Relaxed structures from a DFT study of these cases:
- W in place of one Ni atom 0.1 Å below the Ni/Si-terminated NiSi(010) surface; axes b < a < c
- W in place of one Ni atom 1.6 Å below the Ni/Si-terminated NiSi(010) surface; axes b < a < c
- W in place of one Ni atom 3.3 Å below the Ni/Si-terminated NiSi(010) surface; axes b < a < c
- W in place of one Ni atom 5.0 Å below the Ni/Si-terminated NiSi(010) surface; axes b < a < c

They can include metastable forms, forms that only their symmetry keeps from distorting, and reference structures, such as a clean host or a free molecule. Many lattices were held, and may come from another functional. Learned potentials proposed many of the starting structures, and made any amorphous part.

A slab (27 Ni, 28 Si and 1 W atoms), relaxed in rev-vdW-DF2 with the first 16 atoms held:
56
Lattice="7.6088 0 0 -0.6272 7.5829 0 0 0 23.6" pbc="T T F"
Ni 6.301 1.15 5.5
Ni 0.941 2.583 5.5
Si 3.208 2.787 5.5
Si 6.317 3.427 5.5
Ni 2.183 4.942 5.5
Ni 4.431 6.374 5.5
Si 6.699 6.578 5.5
Si 2.199 7.218 5.5
Si 4.782 0.365 7.181
Si 0.283 1.005 7.181
Ni 2.55 1.209 7.181
Ni 4.799 2.641 7.181
Si 0.664 4.156 7.181
Si 3.774 4.796 7.181
Ni 6.041 5 7.181
Ni 0.681 6.433 7.181
Si 3.2 2.786 8.843
Si 6.32 3.412 8.838
Si 6.688 6.587 8.833
Si 2.204 7.204 8.835
Ni 6.292 1.141 8.875
Ni 0.934 2.571 8.87
Ni 2.174 4.929 8.871
Ni 4.42 6.364 8.872
Si 4.763 0.37 10.525
Si 0.291 0.98 10.525
Ni 2.552 1.2 10.521
Ni 4.796 2.647 10.531
Si 0.648 4.153 10.53
Si 3.774 4.77 10.531
Ni 6.051 5.008 10.5
Ni 0.681 6.434 10.515
Ni 6.307 1.151 12.164
Ni 0.907 2.563 12.204
Si 3.166 2.773 12.203
Si 6.342 3.454 12.19
Ni 2.165 4.932 12.186
Ni 4.439 6.356 12.156
Si 6.716 6.601 12.219
Si 2.183 7.197 12.212
Si 4.751 0.35 13.797
Ni 4.811 2.652 13.753
Si 3.809 4.728 13.838
Ni 2.504 1.168 13.864
Si 0.693 4.173 13.901
Ni 6.076 5.038 13.874
Ni 0.672 6.454 13.936
Si 0.176 1.045 14.009
Ni 2.266 4.806 15.427
Ni 4.384 6.28 15.405
Ni 0.942 2.594 15.477
Si 2.33 7.173 15.532
Si 3.348 2.634 15.623
Si 6.398 3.564 15.56
Si 6.633 6.699 15.554
W 5.937 1.216 15.744

A slab (27 Ni, 28 Si and 1 W atoms), relaxed in rev-vdW-DF2 with the first 16 atoms held:
56
Lattice="7.6088 0 0 -0.6272 7.5829 0 0 0 23.6" pbc="T T F"
Ni 6.301 1.15 5.5
Ni 0.941 2.583 5.5
Si 3.208 2.787 5.5
Si 6.317 3.427 5.5
Ni 2.183 4.942 5.5
Ni 4.431 6.374 5.5
Si 6.699 6.578 5.5
Si 2.199 7.218 5.5
Si 4.782 0.365 7.181
Si 0.283 1.005 7.181
Ni 2.55 1.209 7.181
Ni 4.799 2.641 7.181
Si 0.664 4.156 7.181
Si 3.774 4.796 7.181
Ni 6.041 5 7.181
Ni 0.681 6.433 7.181
Si 3.192 2.789 8.83
Si 6.322 3.418 8.842
Si 6.701 6.585 8.848
Si 2.2 7.199 8.834
Ni 6.291 1.139 8.878
Ni 0.927 2.576 8.873
Ni 2.172 4.93 8.873
Ni 4.427 6.364 8.873
Si 4.732 0.359 10.52
Si 0.281 0.978 10.531
Ni 2.548 1.198 10.51
Ni 4.792 2.637 10.51
Si 0.651 4.174 10.533
Si 3.771 4.773 10.526
Ni 6.044 5.015 10.511
Ni 0.694 6.454 10.558
Ni 6.265 1.118 12.154
Ni 0.929 2.576 12.155
Si 3.2 2.746 12.177
Si 6.348 3.411 12.158
Ni 2.181 4.963 12.192
Ni 4.411 6.366 12.163
Si 6.689 6.573 12.225
Si 2.169 7.29 12.325
Ni 4.88 2.65 13.802
Si 3.807 4.72 13.786
Ni 6.077 4.958 13.842
Si 4.794 0.272 13.927
Si 0.146 1.047 13.903
Si 0.651 4.1 13.886
Ni 0.622 6.435 13.967
W 2.53 1.456 14.278
Ni 2.221 4.734 15.391
Ni 6.19 1.092 15.493
Ni 4.432 6.096 15.477
Ni 0.653 2.647 15.596
Si 6.613 6.623 15.577
Si 2.33 7.021 15.61
Si 6.138 3.511 15.719
Si 3.723 3.06 15.894

A slab (27 Ni, 28 Si and 1 W atoms), relaxed in rev-vdW-DF2 with the first 16 atoms held:
56
Lattice="7.6088 0 0 -0.6272 7.5829 0 0 0 23.6" pbc="T T F"
Ni 6.301 1.15 5.5
Ni 0.941 2.583 5.5
Si 3.208 2.787 5.5
Si 6.317 3.427 5.5
Ni 2.183 4.942 5.5
Ni 4.431 6.374 5.5
Si 6.699 6.578 5.5
Si 2.199 7.218 5.5
Si 4.782 0.365 7.181
Si 0.283 1.005 7.181
Ni 2.55 1.209 7.181
Ni 4.799 2.641 7.181
Si 0.664 4.156 7.181
Si 3.774 4.796 7.181
Ni 6.041 5 7.181
Ni 0.681 6.433 7.181
Ni 6.275 1.146 8.838
Si 3.211 2.799 8.849
Si 6.328 3.426 8.838
Si 6.684 6.575 8.828
Si 2.222 7.19 8.828
Ni 0.934 2.584 8.931
Ni 2.168 4.927 8.875
Ni 4.429 6.35 8.865
Si 4.765 0.368 10.521
Si 0.237 0.921 10.459
Ni 2.587 1.183 10.458
Ni 4.843 2.663 10.521
Si 3.789 4.789 10.527
Ni 6.043 5.022 10.523
Ni 0.669 6.435 10.519
Si 0.637 4.182 10.574
Ni 6.252 1.071 12.219
Ni 2.242 4.967 12.211
Ni 4.404 6.392 12.214
Si 6.696 6.542 12.248
Si 2.145 7.269 12.241
W 1.013 2.4 12.27
Si 3.369 2.781 12.257
Si 6.324 3.436 12.254
Si 0.656 4.245 13.895
Si 3.791 4.82 13.947
Si 4.82 0.349 13.987
Ni 2.613 1.125 14.035
Ni 4.841 2.654 13.963
Ni 6.038 5.032 13.951
Ni 0.656 6.462 13.974
Si 0.196 0.904 14.058
Ni 0.945 2.585 15.335
Si 3.181 2.844 15.545
Ni 2.167 4.894 15.5
Ni 6.234 1.124 15.606
Si 6.438 3.401 15.555
Ni 4.429 6.31 15.559
Si 2.32 7.133 15.608
Si 6.665 6.629 15.692

A slab (27 Ni, 28 Si and 1 W atoms), relaxed in rev-vdW-DF2 with the first 16 atoms held:
56
Lattice="7.6088 0 0 -0.6272 7.5829 0 0 0 23.6" pbc="T T F"
Ni 6.301 1.15 5.5
Ni 0.941 2.583 5.5
Si 3.208 2.787 5.5
Si 6.317 3.427 5.5
Ni 2.183 4.942 5.5
Ni 4.431 6.374 5.5
Si 6.699 6.578 5.5
Si 2.199 7.218 5.5
Si 4.782 0.365 7.181
Si 0.283 1.005 7.181
Ni 2.55 1.209 7.181
Ni 4.799 2.641 7.181
Si 0.664 4.156 7.181
Si 3.774 4.796 7.181
Ni 6.041 5 7.181
Ni 0.681 6.433 7.181
Ni 0.9 2.593 8.822
Si 3.233 2.857 8.779
Si 6.321 3.413 8.842
Si 6.686 6.561 8.845
Ni 6.253 1.12 8.878
Ni 2.181 4.937 8.882
Ni 4.433 6.341 8.872
Si 2.202 7.189 8.869
Si 4.768 0.335 10.574
Si 0.146 0.973 10.574
W 2.497 1.369 10.603
Ni 4.835 2.717 10.575
Si 0.697 4.099 10.581
Si 3.776 4.817 10.574
Ni 6.071 4.971 10.571
Ni 0.621 6.4 10.57
Ni 6.243 1.129 12.256
Ni 0.892 2.617 12.343
Si 6.307 3.43 12.32
Ni 2.192 4.917 12.285
Ni 4.442 6.327 12.281
Si 6.687 6.549 12.295
Si 2.214 7.139 12.25
Si 3.273 2.877 12.394
Ni 2.544 1.175 13.824
Si 0.251 0.98 13.938
Si 4.79 0.372 13.971
Ni 4.821 2.651 14.029
Si 0.647 4.179 13.987
Si 3.795 4.811 14.017
Ni 6.05 5.012 14.019
Ni 0.665 6.44 13.976
Ni 6.287 1.127 15.543
Ni 0.926 2.521 15.472
Ni 2.163 4.911 15.523
Ni 4.4 6.386 15.547
Si 3.151 2.792 15.592
Si 6.42 3.398 15.643
Si 6.667 6.665 15.644
Si 2.256 7.225 15.565
